Relaxed structures from a DFT study of an adlayer of MoCp on Si-terminated tetragonal MoSi2(112)

They can include metastable forms and reference structures, such as a clean host or a free molecule. Learned potentials proposed many of the starting structures, and made any amorphous part.

A slab (C5H5Mo33Si80), relaxed in rev-vdW-DF2 with the first 64 atoms held:
123
Lattice="12.8556 0 0 -0.0108 12.8556 0 0 0 27.5" pbc="T T F"
Si 0.033 0.033 6
Si 6.461 0.033 6
Si 3.244 3.247 6
Si 9.672 3.247 6
Si 0.028 6.461 6
Si 6.456 6.461 6
Si 3.239 9.675 6
Si 9.667 9.675 6
Si 4.03 0.817 6.673
Si 10.458 0.817 6.673
Si 0.814 4.031 6.673
Si 7.242 4.031 6.673
Si 4.025 7.245 6.673
Si 10.453 7.245 6.673
Si 0.808 10.459 6.673
Si 7.236 10.459 6.673
Mo 1.63 1.631 7.321
Mo 8.058 1.631 7.321
Mo 4.841 4.845 7.321
Mo 11.269 4.845 7.321
Mo 1.624 8.059 7.321
Mo 8.052 8.059 7.321
Mo 4.836 11.273 7.321
Mo 11.263 11.273 7.321
Si 5.657 2.445 7.968
Si 12.085 2.445 7.968
Si 2.44 5.659 7.968
Si 8.868 5.659 7.968
Si 5.652 8.873 7.968
Si 12.079 8.873 7.968
Si 2.435 12.087 7.968
Si 8.863 12.087 7.968
Si 0.015 0.015 8.641
Si 6.443 0.015 8.641
Si 3.226 3.229 8.641
Si 9.654 3.229 8.641
Si 0.01 6.443 8.641
Si 6.438 6.443 8.641
Si 3.221 9.657 8.641
Si 9.649 9.657 8.641
Mo 4.042 0.829 9.289
Mo 10.47 0.829 9.289
Mo 0.826 4.043 9.289
Mo 7.253 4.043 9.289
Mo 4.037 7.257 9.289
Mo 10.465 7.257 9.289
Mo 0.82 10.471 9.289
Mo 7.248 10.471 9.289
Si 1.642 1.643 9.937
Si 8.069 1.643 9.937
Si 4.853 4.857 9.937
Si 11.281 4.857 9.937
Si 1.636 8.071 9.937
Si 8.064 8.071 9.937
Si 4.847 11.285 9.937
Si 11.275 11.285 9.937
Si 5.639 2.427 10.609
Si 12.066 2.427 10.609
Si 2.422 5.641 10.609
Si 8.85 5.641 10.609
Si 5.633 8.855 10.609
Si 12.061 8.855 10.609
Si 2.417 12.069 10.609
Si 8.845 12.069 10.609
Mo 3.241 3.228 11.249
Mo 3.234 9.669 11.246
Mo 0.02 0.016 11.279
Mo 6.454 0.026 11.252
Mo 9.662 3.238 11.257
Mo 6.439 6.446 11.277
Mo 0.021 6.453 11.291
Mo 9.65 9.669 11.252
Si 4.023 0.822 11.849
Si 10.446 0.822 11.846
Si 7.234 4.025 11.845
Si 4.03 7.242 11.842
Si 10.44 7.266 11.848
Si 0.812 10.457 11.842
Si 7.235 10.458 11.849
Si 0.826 4.029 11.851
Si 1.64 8.065 12.587
Si 8.063 1.628 12.741
Si 4.833 4.837 12.747
Si 11.273 4.825 12.694
Si 4.862 11.281 12.705
Si 11.262 11.255 12.72
Si 1.645 1.637 12.763
Si 8.07 8.055 12.77
Mo 5.61 2.401 13.175
Mo 12.04 2.413 13.173
Mo 2.406 5.614 13.168
Mo 8.833 5.611 13.169
Mo 5.616 8.849 13.164
Mo 12.044 8.838 13.175
Mo 2.406 12.044 13.173
Mo 8.823 12.043 13.173
Si 0.04 0.003 13.87
Si 3.236 3.215 13.854
Si 9.674 3.212 13.857
Si 6.437 6.434 13.871
Si 9.689 9.626 13.863
Si 3.285 9.702 13.88
Si 6.469 12.851 13.852
Si 0.11 6.481 14.024
Si 4.107 0.616 14.331
Si 10.5 0.653 14.32
Si 0.802 3.93 14.323
Si 7.248 3.906 14.316
Si 10.57 6.982 14.296
Si 3.941 7.248 14.309
Si 0.844 10.332 14.307
Si 7.27 10.309 14.334
Mo 1.689 8.095 15.169
H 1.154 5.831 17.135
C 1.387 6.893 17.136
H 12.212 7.851 17.099
C 0.438 7.959 17.117
C 2.696 7.468 17.177
C 2.556 8.891 17.177
C 1.16 9.196 17.153
H 3.368 9.614 17.219
H 0.722 10.188 17.232
H 3.63 6.919 17.265

A slab (C5H5Mo33Si80), relaxed in rev-vdW-DF2 with the first 64 atoms held:
123
Lattice="12.8556 0 0 -0.0108 12.8556 0 0 0 27.5" pbc="T T F"
Si 0.033 0.033 6
Si 6.461 0.033 6
Si 3.244 3.247 6
Si 9.672 3.247 6
Si 0.028 6.461 6
Si 6.456 6.461 6
Si 3.239 9.675 6
Si 9.667 9.675 6
Si 4.03 0.817 6.673
Si 10.458 0.817 6.673
Si 0.814 4.031 6.673
Si 7.242 4.031 6.673
Si 4.025 7.245 6.673
Si 10.453 7.245 6.673
Si 0.808 10.459 6.673
Si 7.236 10.459 6.673
Mo 1.63 1.631 7.321
Mo 8.058 1.631 7.321
Mo 4.841 4.845 7.321
Mo 11.269 4.845 7.321
Mo 1.624 8.059 7.321
Mo 8.052 8.059 7.321
Mo 4.836 11.273 7.321
Mo 11.263 11.273 7.321
Si 5.657 2.445 7.968
Si 12.085 2.445 7.968
Si 2.44 5.659 7.968
Si 8.868 5.659 7.968
Si 5.652 8.873 7.968
Si 12.079 8.873 7.968
Si 2.435 12.087 7.968
Si 8.863 12.087 7.968
Si 0.015 0.015 8.641
Si 6.443 0.015 8.641
Si 3.226 3.229 8.641
Si 9.654 3.229 8.641
Si 0.01 6.443 8.641
Si 6.438 6.443 8.641
Si 3.221 9.657 8.641
Si 9.649 9.657 8.641
Mo 4.042 0.829 9.289
Mo 10.47 0.829 9.289
Mo 0.826 4.043 9.289
Mo 7.253 4.043 9.289
Mo 4.037 7.257 9.289
Mo 10.465 7.257 9.289
Mo 0.82 10.471 9.289
Mo 7.248 10.471 9.289
Si 1.642 1.643 9.937
Si 8.069 1.643 9.937
Si 4.853 4.857 9.937
Si 11.281 4.857 9.937
Si 1.636 8.071 9.937
Si 8.064 8.071 9.937
Si 4.847 11.285 9.937
Si 11.275 11.285 9.937
Si 5.639 2.427 10.609
Si 12.066 2.427 10.609
Si 2.422 5.641 10.609
Si 8.85 5.641 10.609
Si 5.633 8.855 10.609
Si 12.061 8.855 10.609
Si 2.417 12.069 10.609
Si 8.845 12.069 10.609
Mo 9.667 3.241 11.246
Mo 9.663 9.656 11.249
Mo 0.016 0.019 11.278
Mo 6.455 0.025 11.292
Mo 3.227 3.241 11.251
Mo 6.442 6.444 11.278
Mo 0.021 6.454 11.252
Mo 3.229 9.666 11.257
Si 4.019 0.838 11.848
Si 10.462 0.816 11.841
Si 0.813 4.03 11.849
Si 7.244 4.03 11.843
Si 4.014 7.247 11.846
Si 10.446 7.249 11.849
Si 0.805 10.449 11.845
Si 7.248 10.456 11.851
Si 8.071 1.638 12.587
Si 4.838 4.829 12.727
Si 11.293 4.855 12.706
Si 1.628 8.059 12.745
Si 4.838 11.255 12.697
Si 11.254 11.265 12.739
Si 1.647 1.629 12.767
Si 8.065 8.065 12.769
Mo 5.621 2.41 13.174
Mo 12.049 2.421 13.165
Mo 2.401 5.615 13.173
Mo 8.839 5.618 13.172
Mo 5.607 8.842 13.171
Mo 12.033 8.83 13.175
Mo 2.4 12.04 13.17
Mo 8.829 12.043 13.17
Si 0.011 0.014 13.871
Si 3.262 3.198 13.861
Si 9.715 3.277 13.88
Si 0.043 6.425 13.852
Si 6.451 6.432 13.87
Si 3.227 9.645 13.856
Si 9.655 9.646 13.855
Si 6.537 0.057 14.026
Si 4.135 0.572 14.299
Si 10.37 0.826 14.307
Si 0.837 3.895 14.335
Si 7.273 3.908 14.309
Si 4.032 7.122 14.321
Si 10.518 7.056 14.333
Si 0.766 10.387 14.319
Si 7.207 10.374 14.322
Mo 8.125 1.664 15.169
C 8.019 0.419 17.123
H 5.869 1.069 17.129
C 6.924 1.335 17.131
H 7.933 12.19 17.106
H 10.238 0.772 17.247
C 9.233 1.179 17.162
C 8.886 2.564 17.177
C 7.458 2.661 17.168
H 9.582 3.399 17.218
H 6.88 3.578 17.248

A slab (C10H10Mo34Si80), relaxed in rev-vdW-DF2 with the first 64 atoms held:
134
Lattice="12.8556 0 0 -0.0108 12.8556 0 0 0 27.5" pbc="T T F"
Si 0.033 0.033 6
Si 6.461 0.033 6
Si 3.244 3.247 6
Si 9.672 3.247 6
Si 0.028 6.461 6
Si 6.456 6.461 6
Si 3.239 9.675 6
Si 9.667 9.675 6
Si 4.03 0.817 6.673
Si 10.458 0.817 6.673
Si 0.814 4.031 6.673
Si 7.242 4.031 6.673
Si 4.025 7.245 6.673
Si 10.453 7.245 6.673
Si 0.808 10.459 6.673
Si 7.236 10.459 6.673
Mo 1.63 1.631 7.321
Mo 8.058 1.631 7.321
Mo 4.841 4.845 7.321
Mo 11.269 4.845 7.321
Mo 1.624 8.059 7.321
Mo 8.052 8.059 7.321
Mo 4.836 11.273 7.321
Mo 11.263 11.273 7.321
Si 5.657 2.445 7.968
Si 12.085 2.445 7.968
Si 2.44 5.659 7.968
Si 8.868 5.659 7.968
Si 5.652 8.873 7.968
Si 12.079 8.873 7.968
Si 2.435 12.087 7.968
Si 8.863 12.087 7.968
Si 0.015 0.015 8.641
Si 6.443 0.015 8.641
Si 3.226 3.229 8.641
Si 9.654 3.229 8.641
Si 0.01 6.443 8.641
Si 6.438 6.443 8.641
Si 3.221 9.657 8.641
Si 9.649 9.657 8.641
Mo 4.042 0.829 9.289
Mo 10.47 0.829 9.289
Mo 0.826 4.043 9.289
Mo 7.253 4.043 9.289
Mo 4.037 7.257 9.289
Mo 10.465 7.257 9.289
Mo 0.82 10.471 9.289
Mo 7.248 10.471 9.289
Si 1.642 1.643 9.937
Si 8.069 1.643 9.937
Si 4.853 4.857 9.937
Si 11.281 4.857 9.937
Si 1.636 8.071 9.937
Si 8.064 8.071 9.937
Si 4.847 11.285 9.937
Si 11.275 11.285 9.937
Si 5.639 2.427 10.609
Si 12.066 2.427 10.609
Si 2.422 5.641 10.609
Si 8.85 5.641 10.609
Si 5.633 8.855 10.609
Si 12.061 8.855 10.609
Si 2.417 12.069 10.609
Si 8.845 12.069 10.609
Mo 3.23 3.246 11.242
Mo 9.658 3.246 11.241
Mo 3.232 9.658 11.244
Mo 9.66 9.658 11.244
Mo 0.019 0.021 11.312
Mo 6.447 0.021 11.312
Mo 0.018 6.448 11.271
Mo 6.445 6.448 11.271
Si 0.817 4.037 11.841
Si 7.245 4.037 11.841
Si 4.005 7.258 11.845
Si 10.433 7.258 11.845
Si 0.837 10.433 11.844
Si 7.265 10.433 11.844
Si 4.035 0.831 11.854
Si 10.463 0.831 11.854
Si 1.646 1.639 12.598
Si 8.073 1.64 12.598
Si 4.851 4.849 12.691
Si 11.279 4.849 12.691
Si 4.799 11.263 12.681
Si 11.226 11.264 12.681
Si 1.633 8.077 12.804
Si 8.061 8.077 12.804
Mo 5.616 2.43 13.168
Mo 12.044 2.429 13.169
Mo 2.413 5.616 13.171
Mo 8.841 5.617 13.17
Mo 5.599 8.841 13.166
Mo 12.027 8.841 13.166
Mo 2.407 12.048 13.174
Mo 8.835 12.048 13.174
Si 3.291 3.277 13.896
Si 9.718 3.278 13.895
Si 0.034 6.44 13.864
Si 6.461 6.44 13.864
Si 3.205 9.673 13.861
Si 9.633 9.673 13.861
Si 0.047 0.118 14.038
Si 6.475 0.118 14.039
Si 3.922 0.815 14.319
Si 10.347 0.818 14.32
Si 0.837 3.922 14.312
Si 7.264 3.925 14.31
Si 4.069 7.082 14.316
Si 10.498 7.081 14.316
Si 0.545 10.577 14.278
Si 6.975 10.575 14.278
Mo 1.672 1.68 15.175
Mo 8.095 1.685 15.175
C 1.358 0.479 17.14
C 7.688 0.516 17.147
H 12.207 1.487 17.116
C 0.435 1.569 17.133
H 5.759 1.666 17.1
C 6.845 1.668 17.128
H 1.092 12.278 17.137
C 2.679 1.025 17.176
C 9.043 0.967 17.183
C 9.037 2.398 17.187
C 2.571 2.451 17.187
C 1.184 2.789 17.172
C 7.678 2.833 17.165
H 9.912 3.044 17.225
H 3.397 3.159 17.223
H 0.771 3.792 17.249
H 7.338 3.863 17.239
H 7.347 12.335 17.15
H 9.918 0.326 17.258
H 3.597 0.447 17.253

A slab (C10H10Mo34Si80), relaxed in rev-vdW-DF2 with the first 64 atoms held:
134
Lattice="12.8556 0 0 -0.0108 12.8556 0 0 0 27.5" pbc="T T F"
Si 0.033 0.033 6
Si 6.461 0.033 6
Si 3.244 3.247 6
Si 9.672 3.247 6
Si 0.028 6.461 6
Si 6.456 6.461 6
Si 3.239 9.675 6
Si 9.667 9.675 6
Si 4.03 0.817 6.673
Si 10.458 0.817 6.673
Si 0.814 4.031 6.673
Si 7.242 4.031 6.673
Si 4.025 7.245 6.673
Si 10.453 7.245 6.673
Si 0.808 10.459 6.673
Si 7.236 10.459 6.673
Mo 1.63 1.631 7.321
Mo 8.058 1.631 7.321
Mo 4.841 4.845 7.321
Mo 11.269 4.845 7.321
Mo 1.624 8.059 7.321
Mo 8.052 8.059 7.321
Mo 4.836 11.273 7.321
Mo 11.263 11.273 7.321
Si 5.657 2.445 7.968
Si 12.085 2.445 7.968
Si 2.44 5.659 7.968
Si 8.868 5.659 7.968
Si 5.652 8.873 7.968
Si 12.079 8.873 7.968
Si 2.435 12.087 7.968
Si 8.863 12.087 7.968
Si 0.015 0.015 8.641
Si 6.443 0.015 8.641
Si 3.226 3.229 8.641
Si 9.654 3.229 8.641
Si 0.01 6.443 8.641
Si 6.438 6.443 8.641
Si 3.221 9.657 8.641
Si 9.649 9.657 8.641
Mo 4.042 0.829 9.289
Mo 10.47 0.829 9.289
Mo 0.826 4.043 9.289
Mo 7.253 4.043 9.289
Mo 4.037 7.257 9.289
Mo 10.465 7.257 9.289
Mo 0.82 10.471 9.289
Mo 7.248 10.471 9.289
Si 1.642 1.643 9.937
Si 8.069 1.643 9.937
Si 4.853 4.857 9.937
Si 11.281 4.857 9.937
Si 1.636 8.071 9.937
Si 8.064 8.071 9.937
Si 4.847 11.285 9.937
Si 11.275 11.285 9.937
Si 5.639 2.427 10.609
Si 12.066 2.427 10.609
Si 2.422 5.641 10.609
Si 8.85 5.641 10.609
Si 5.633 8.855 10.609
Si 12.061 8.855 10.609
Si 2.417 12.069 10.609
Si 8.845 12.069 10.609
Mo 3.229 3.232 11.246
Mo 9.667 3.242 11.243
Mo 3.233 9.669 11.243
Mo 9.652 9.66 11.246
Mo 0.012 0.012 11.299
Mo 6.457 0.029 11.287
Mo 6.434 6.44 11.299
Mo 0.023 6.457 11.287
Si 10.456 0.82 11.844
Si 7.244 4.029 11.844
Si 4.023 7.248 11.845
Si 0.811 10.457 11.844
Si 4.023 0.839 11.852
Si 0.835 4.024 11.852
Si 10.445 7.266 11.852
Si 7.257 10.452 11.852
Si 8.066 1.64 12.586
Si 1.633 8.068 12.586
Si 4.82 4.824 12.728
Si 11.279 4.855 12.667
Si 4.846 11.283 12.667
Si 11.242 11.252 12.727
Si 1.643 1.644 12.802
Si 8.065 8.072 12.803
Mo 5.617 2.412 13.172
Mo 12.042 2.428 13.168
Mo 2.407 5.62 13.172
Mo 8.85 5.616 13.168
Mo 12.04 8.84 13.173
Mo 5.609 8.855 13.168
Mo 2.417 12.044 13.168
Mo 8.829 12.047 13.173
Si 0.007 0.007 13.883
Si 3.226 3.228 13.865
Si 9.705 3.28 13.876
Si 6.429 6.435 13.882
Si 3.271 9.708 13.876
Si 9.648 9.656 13.865
Si 6.513 0.086 14.027
Si 0.08 6.513 14.026
Si 4.064 0.654 14.318
Si 10.36 0.825 14.308
Si 7.25 3.931 14.308
Si 0.654 4.062 14.318
Si 10.488 7.08 14.318
Si 3.925 7.253 14.309
Si 0.816 10.361 14.308
Si 7.075 10.491 14.318
Mo 8.112 1.684 15.166
Mo 1.676 8.114 15.166
C 7.93 0.454 17.127
H 5.827 1.24 17.121
C 6.896 1.438 17.13
H 1.235 5.828 17.121
C 1.429 6.898 17.13
H 12.221 7.783 17.109
C 0.443 7.93 17.125
H 7.776 12.232 17.113
H 10.167 0.666 17.239
C 9.189 1.135 17.16
C 8.931 2.54 17.17
C 7.514 2.728 17.163
H 9.68 3.328 17.204
H 6.996 3.681 17.243
H 3.672 7.005 17.246
C 2.718 7.52 17.165
C 2.527 8.937 17.172
C 1.12 9.191 17.159
H 3.312 9.688 17.206
H 0.648 10.167 17.237

A slab (C10H10Mo34Si80), relaxed in rev-vdW-DF2 with the first 64 atoms held:
134
Lattice="12.8556 0 0 -0.0108 12.8556 0 0 0 27.5" pbc="T T F"
Si 0.033 0.033 6
Si 6.461 0.033 6
Si 3.244 3.247 6
Si 9.672 3.247 6
Si 0.028 6.461 6
Si 6.456 6.461 6
Si 3.239 9.675 6
Si 9.667 9.675 6
Si 4.03 0.817 6.673
Si 10.458 0.817 6.673
Si 0.814 4.031 6.673
Si 7.242 4.031 6.673
Si 4.025 7.245 6.673
Si 10.453 7.245 6.673
Si 0.808 10.459 6.673
Si 7.236 10.459 6.673
Mo 1.63 1.631 7.321
Mo 8.058 1.631 7.321
Mo 4.841 4.845 7.321
Mo 11.269 4.845 7.321
Mo 1.624 8.059 7.321
Mo 8.052 8.059 7.321
Mo 4.836 11.273 7.321
Mo 11.263 11.273 7.321
Si 5.657 2.445 7.968
Si 12.085 2.445 7.968
Si 2.44 5.659 7.968
Si 8.868 5.659 7.968
Si 5.652 8.873 7.968
Si 12.079 8.873 7.968
Si 2.435 12.087 7.968
Si 8.863 12.087 7.968
Si 0.015 0.015 8.641
Si 6.443 0.015 8.641
Si 3.226 3.229 8.641
Si 9.654 3.229 8.641
Si 0.01 6.443 8.641
Si 6.438 6.443 8.641
Si 3.221 9.657 8.641
Si 9.649 9.657 8.641
Mo 4.042 0.829 9.289
Mo 10.47 0.829 9.289
Mo 0.826 4.043 9.289
Mo 7.253 4.043 9.289
Mo 4.037 7.257 9.289
Mo 10.465 7.257 9.289
Mo 0.82 10.471 9.289
Mo 7.248 10.471 9.289
Si 1.642 1.643 9.937
Si 8.069 1.643 9.937
Si 4.853 4.857 9.937
Si 11.281 4.857 9.937
Si 1.636 8.071 9.937
Si 8.064 8.071 9.937
Si 4.847 11.285 9.937
Si 11.275 11.285 9.937
Si 5.639 2.427 10.609
Si 12.066 2.427 10.609
Si 2.422 5.641 10.609
Si 8.85 5.641 10.609
Si 5.633 8.855 10.609
Si 12.061 8.855 10.609
Si 2.417 12.069 10.609
Si 8.845 12.069 10.609
Mo 0.019 0.032 11.242
Mo 6.446 0.032 11.241
Mo 0.021 6.444 11.244
Mo 6.449 6.444 11.244
Mo 3.234 3.234 11.271
Mo 9.662 3.234 11.27
Mo 3.225 9.663 11.312
Mo 9.652 9.663 11.312
Si 4.033 0.823 11.841
Si 10.461 0.823 11.841
Si 0.793 4.044 11.845
Si 7.221 4.044 11.845
Si 4.054 7.22 11.844
Si 10.482 7.219 11.844
Si 0.814 10.472 11.854
Si 7.241 10.472 11.854
Si 4.851 11.282 12.598
Si 11.28 11.281 12.598
Si 1.64 1.635 12.691
Si 8.068 1.635 12.691
Si 1.587 8.049 12.681
Si 8.015 8.05 12.681
Si 4.849 4.864 12.804
Si 11.277 4.863 12.805
Mo 5.63 2.403 13.17
Mo 12.057 2.402 13.172
Mo 2.388 5.628 13.166
Mo 8.816 5.627 13.165
Mo 5.624 8.834 13.174
Mo 12.052 8.834 13.174
Mo 2.394 12.072 13.169
Mo 8.822 12.071 13.168
Si 0.08 0.063 13.896
Si 6.507 0.064 13.894
Si 3.25 3.226 13.864
Si 9.678 3.226 13.864
Si -0.006 6.459 13.861
Si 6.422 6.459 13.861
Si 3.253 9.759 14.039
Si 9.68 9.76 14.038
Si 4.053 0.712 14.31
Si 10.482 0.707 14.312
Si 0.859 3.867 14.316
Si 7.287 3.867 14.316
Si 3.764 7.361 14.278
Si 10.188 7.364 14.277
Si 0.701 10.457 14.319
Si 7.125 10.46 14.32
Mo 4.872 11.328 15.176
Mo 11.307 11.32 15.175
H 10.775 9.05 17.131
C 11.013 10.111 17.138
C 4.436 10.169 17.149
H 8.99 11.084 17.119
C 10.072 11.184 17.134
C 3.62 11.341 17.127
H 2.534 11.364 17.097
H 4.173 0.669 17.236
H 4.083 9.141 17.154
C 5.801 10.589 17.186
C 12.325 10.678 17.174
C 5.828 12.021 17.188
C 12.194 12.102 17.188
C 10.8 12.416 17.174
C 4.479 12.487 17.164
H 6.717 12.647 17.226
H 0.152 12.824 17.225
H 10.382 0.556 17.253
H 6.661 9.929 17.26
H 0.397 10.115 17.252

A slab (C10H10Mo34Si80), relaxed in rev-vdW-DF2 with the first 64 atoms held:
134
Lattice="12.8556 0 0 -0.0108 12.8556 0 0 0 27.5" pbc="T T F"
Si 0.033 0.033 6
Si 6.461 0.033 6
Si 3.244 3.247 6
Si 9.672 3.247 6
Si 0.028 6.461 6
Si 6.456 6.461 6
Si 3.239 9.675 6
Si 9.667 9.675 6
Si 4.03 0.817 6.673
Si 10.458 0.817 6.673
Si 0.814 4.031 6.673
Si 7.242 4.031 6.673
Si 4.025 7.245 6.673
Si 10.453 7.245 6.673
Si 0.808 10.459 6.673
Si 7.236 10.459 6.673
Mo 1.63 1.631 7.321
Mo 8.058 1.631 7.321
Mo 4.841 4.845 7.321
Mo 11.269 4.845 7.321
Mo 1.624 8.059 7.321
Mo 8.052 8.059 7.321
Mo 4.836 11.273 7.321
Mo 11.263 11.273 7.321
Si 5.657 2.445 7.968
Si 12.085 2.445 7.968
Si 2.44 5.659 7.968
Si 8.868 5.659 7.968
Si 5.652 8.873 7.968
Si 12.079 8.873 7.968
Si 2.435 12.087 7.968
Si 8.863 12.087 7.968
Si 0.015 0.015 8.641
Si 6.443 0.015 8.641
Si 3.226 3.229 8.641
Si 9.654 3.229 8.641
Si 0.01 6.443 8.641
Si 6.438 6.443 8.641
Si 3.221 9.657 8.641
Si 9.649 9.657 8.641
Mo 4.042 0.829 9.289
Mo 10.47 0.829 9.289
Mo 0.826 4.043 9.289
Mo 7.253 4.043 9.289
Mo 4.037 7.257 9.289
Mo 10.465 7.257 9.289
Mo 0.82 10.471 9.289
Mo 7.248 10.471 9.289
Si 1.642 1.643 9.937
Si 8.069 1.643 9.937
Si 4.853 4.857 9.937
Si 11.281 4.857 9.937
Si 1.636 8.071 9.937
Si 8.064 8.071 9.937
Si 4.847 11.285 9.937
Si 11.275 11.285 9.937
Si 5.639 2.427 10.609
Si 12.066 2.427 10.609
Si 2.422 5.641 10.609
Si 8.85 5.641 10.609
Si 5.633 8.855 10.609
Si 12.061 8.855 10.609
Si 2.417 12.069 10.609
Si 8.845 12.069 10.609
Mo 3.229 3.232 11.246
Mo 9.667 3.242 11.243
Mo 3.233 9.67 11.243
Mo 9.652 9.66 11.246
Mo 0.012 0.012 11.299
Mo 6.456 0.029 11.287
Mo 6.434 6.44 11.299
Mo 0.023 6.456 11.286
Si 10.456 0.82 11.844
Si 7.244 4.029 11.844
Si 4.022 7.248 11.844
Si 0.811 10.457 11.845
Si 4.023 0.838 11.852
Si 0.836 4.023 11.852
Si 10.447 7.266 11.852
Si 7.258 10.452 11.852
Si 8.066 1.64 12.586
Si 1.633 8.068 12.586
Si 4.82 4.824 12.727
Si 11.278 4.856 12.667
Si 4.845 11.284 12.667
Si 11.243 11.252 12.729
Si 1.642 1.645 12.804
Si 8.065 8.073 12.801
Mo 5.617 2.412 13.172
Mo 12.041 2.427 13.168
Mo 2.407 5.62 13.173
Mo 8.851 5.617 13.168
Mo 12.04 8.839 13.172
Mo 5.609 8.856 13.167
Mo 2.417 12.044 13.168
Mo 8.829 12.048 13.173
Si 0.007 0.007 13.882
Si 3.224 3.23 13.865
Si 9.704 3.281 13.876
Si 6.43 6.436 13.883
Si 3.271 9.708 13.876
Si 9.646 9.658 13.864
Si 6.511 0.088 14.027
Si 0.076 6.516 14.026
Si 4.057 0.662 14.318
Si 10.357 0.827 14.309
Si 7.248 3.934 14.308
Si 0.64 4.074 14.317
Si 10.476 7.096 14.319
Si 3.928 7.253 14.307
Si 0.818 10.357 14.31
Si 7.065 10.499 14.318
Mo 8.109 1.687 15.166
Mo 1.683 8.105 15.166
C 7.871 0.469 17.129
H 5.803 1.344 17.112
C 6.879 1.496 17.126
H 1.546 5.763 17.088
C 1.604 6.849 17.116
H 12.3 7.466 17.132
C 0.495 7.747 17.135
H 7.671 12.254 17.119
H 10.114 0.587 17.244
C 9.157 1.097 17.163
C 8.958 2.513 17.171
C 7.551 2.76 17.16
H 9.741 3.268 17.204
H 7.074 3.734 17.239
H 3.819 7.236 17.227
C 2.807 7.626 17.152
C 2.438 9.006 17.175
C 1.009 9.081 17.174
H 3.122 9.852 17.213
H 0.418 9.989 17.256

A slab (C15H15Mo35Si80), relaxed in rev-vdW-DF2 with the first 64 atoms held:
145
Lattice="12.8556 0 0 -0.0108 12.8556 0 0 0 27.5" pbc="T T F"
Si 0.033 0.033 6
Si 6.461 0.033 6
Si 3.244 3.247 6
Si 9.672 3.247 6
Si 0.028 6.461 6
Si 6.456 6.461 6
Si 3.239 9.675 6
Si 9.667 9.675 6
Si 4.03 0.817 6.673
Si 10.458 0.817 6.673
Si 0.814 4.031 6.673
Si 7.242 4.031 6.673
Si 4.025 7.245 6.673
Si 10.453 7.245 6.673
Si 0.808 10.459 6.673
Si 7.236 10.459 6.673
Mo 1.63 1.631 7.321
Mo 8.058 1.631 7.321
Mo 4.841 4.845 7.321
Mo 11.269 4.845 7.321
Mo 1.624 8.059 7.321
Mo 8.052 8.059 7.321
Mo 4.836 11.273 7.321
Mo 11.263 11.273 7.321
Si 5.657 2.445 7.968
Si 12.085 2.445 7.968
Si 2.44 5.659 7.968
Si 8.868 5.659 7.968
Si 5.652 8.873 7.968
Si 12.079 8.873 7.968
Si 2.435 12.087 7.968
Si 8.863 12.087 7.968
Si 0.015 0.015 8.641
Si 6.443 0.015 8.641
Si 3.226 3.229 8.641
Si 9.654 3.229 8.641
Si 0.01 6.443 8.641
Si 6.438 6.443 8.641
Si 3.221 9.657 8.641
Si 9.649 9.657 8.641
Mo 4.042 0.829 9.289
Mo 10.47 0.829 9.289
Mo 0.826 4.043 9.289
Mo 7.253 4.043 9.289
Mo 4.037 7.257 9.289
Mo 10.465 7.257 9.289
Mo 0.82 10.471 9.289
Mo 7.248 10.471 9.289
Si 1.642 1.643 9.937
Si 8.069 1.643 9.937
Si 4.853 4.857 9.937
Si 11.281 4.857 9.937
Si 1.636 8.071 9.937
Si 8.064 8.071 9.937
Si 4.847 11.285 9.937
Si 11.275 11.285 9.937
Si 5.639 2.427 10.609
Si 12.066 2.427 10.609
Si 2.422 5.641 10.609
Si 8.85 5.641 10.609
Si 5.633 8.855 10.609
Si 12.061 8.855 10.609
Si 2.417 12.069 10.609
Si 8.845 12.069 10.609
Mo 3.227 3.23 11.243
Mo 9.668 3.234 11.234
Mo 3.225 9.671 11.234
Mo 9.654 9.662 11.236
Mo 0.017 0.017 11.29
Mo 6.453 0.023 11.303
Mo 6.435 6.441 11.327
Mo 0.017 6.453 11.304
Si 4.008 0.849 11.85
Si 10.459 0.822 11.845
Si 0.846 4.009 11.85
Si 0.813 10.46 11.845
Si 7.251 4.035 11.859
Si 4.029 7.255 11.858
Si 10.463 7.26 11.856
Si 7.252 10.469 11.855
Si 8.062 1.651 12.596
Si 1.644 8.063 12.596
Si 8.063 8.069 12.605
Si 4.844 11.253 12.65
Si 4.819 4.823 12.707
Si 11.248 4.853 12.65
Si 11.257 11.266 12.695
Si 1.646 1.648 12.84
Mo 5.618 2.417 13.167
Mo 12.035 2.429 13.162
Mo 2.412 5.62 13.167
Mo 8.856 5.625 13.166
Mo 5.618 8.861 13.164
Mo 12.041 8.858 13.169
Mo 2.419 12.037 13.161
Mo 8.848 12.048 13.168
Si 0.017 0.017 13.873
Si 3.243 3.245 13.871
Si 9.692 3.295 13.884
Si 3.286 9.694 13.882
Si 9.702 9.711 13.905
Si 6.551 0.052 14.037
Si 0.048 6.549 14.039
Si 6.478 6.485 14.031
Si 4.164 0.537 14.283
Si 10.363 0.83 14.311
Si 7.204 3.951 14.319
Si 0.536 4.163 14.283
Si 3.945 7.209 14.318
Si 10.35 7.243 14.326
Si 0.824 10.364 14.312
Si 7.233 10.355 14.324
Mo 8.111 1.682 15.168
Mo 1.674 8.113 15.169
Mo 8.084 8.089 15.172
C 8.095 0.422 17.115
H 5.905 0.929 17.136
C 6.94 1.262 17.139
H 7.782 5.755 17.084
H 0.728 5.975 17.141
C 7.903 6.835 17.115
C 1.15 6.978 17.143
H 5.783 7.58 17.091
C 6.847 7.798 17.116
C 0.417 8.203 17.118
H 12.191 8.303 17.077
H 8.086 12.192 17.079
H 10.289 0.919 17.23
C 9.258 1.258 17.159
C 7.388 2.618 17.182
C 8.82 2.616 17.187
H 9.463 3.493 17.228
H 3.353 6.585 17.246
C 2.539 7.303 17.182
C 9.146 7.54 17.18
C 2.665 8.729 17.189
C 8.858 8.94 17.209
C 7.438 9.098 17.18
C 1.353 9.287 17.163
H 3.596 9.291 17.231
H 1.108 10.345 17.232
H 6.744 3.491 17.259
H 10.129 7.083 17.263
H 9.591 9.743 17.264
H 6.894 10.037 17.256
